Relaxed crystal structures

SmZrF7 (P21), relaxed in PBE:
{"group": "P2_1", "cell": {"a": 6.198, "b": 5.924, "c": 8.442, "beta": 102.96}, "sites": [["Sm", "2a", 0.1542, 0, 0.1893], ["Zr", "2a", 0.3149, 0.9948, 0.7253], ["F", "2a", 0.0798, 0.237, 0.7077], ["F", "2a", 0.0302, 0.2817, 0.0127], ["F", "2a", 0.0943, 0.7371, 0.7071], ["F", "2a", 0.2693, -0.0018, 0.4803], ["F", "2a", 0.358, 0.9906, 0.9692], ["F", "2a", 0.4441, 0.2582, 0.262], ["F", "2a", 0.4381, 0.7282, 0.2543]]}

K2ZrF6 (P-3m1), relaxed in PBE:
{"group": "P-3m1", "cell": {"a": 6.078, "c": 4.804}, "sites": [["Zr", "1a", 0, 0, 0], ["K", "2d", "1/3", "2/3", 0.6744], ["F", "6i", 0.1608, -0.1608, 0.232]]}

Na2ZrF6 (P-31m), relaxed in PBE:
{"group": "P-31m", "cell": {"a": 5.584, "c": 4.892}, "sites": [["Zr", "1a", 0, 0, 0], ["Na", "2d", "1/3", "2/3", 0.5], ["F", "6k", 0.2978, 0, 0.2397]]}

KNaZrF6 (P312), relaxed in PBE:
{"group": "P312", "cell": {"a": 5.89, "c": 5.037}, "sites": [["Zr", "1a", 0, 0, 0], ["K", "1d", "1/3", "2/3", 0.5], ["Na", "1f", "2/3", "1/3", 0.5], ["F", "6l", 0.2957, 0.0292, 0.2331]]}

BaZrF6 (R-3), relaxed in PBE:
{"group": "R-3", "cell": {"a": 7.618, "c": 7.66}, "sites": [["Zr", "3a", 0, 0, 0], ["Ba", "3b", 0, 0, 0.5], ["F", "18f", 0.1484, 0.2388, 0.1637]]}

Na2ZrF6 (P42/mnm), relaxed in PBE:
{"group": "P4_2/mnm", "cell": {"a": 5.196, "c": 10.35}, "sites": [["Zr", "2a", 0, 0, 0], ["Na", "4e", 0, 0, 0.337], ["F", "4f", 0.2767, 0.2767, 0], ["F", "8j", 0.3138, 0.3138, 0.3551]]}

KLiZrF6 (P-31c), relaxed in PBE:
{"group": "P-31c", "cell": {"a": 5.493, "c": 11.609}, "sites": [["K", "2b", 0, 0, 0], ["Li", "2c", "1/3", "2/3", 0.25], ["Zr", "2d", "2/3", "1/3", 0.25], ["F", "12i", 0.3828, 0.0082, 0.1526]]}
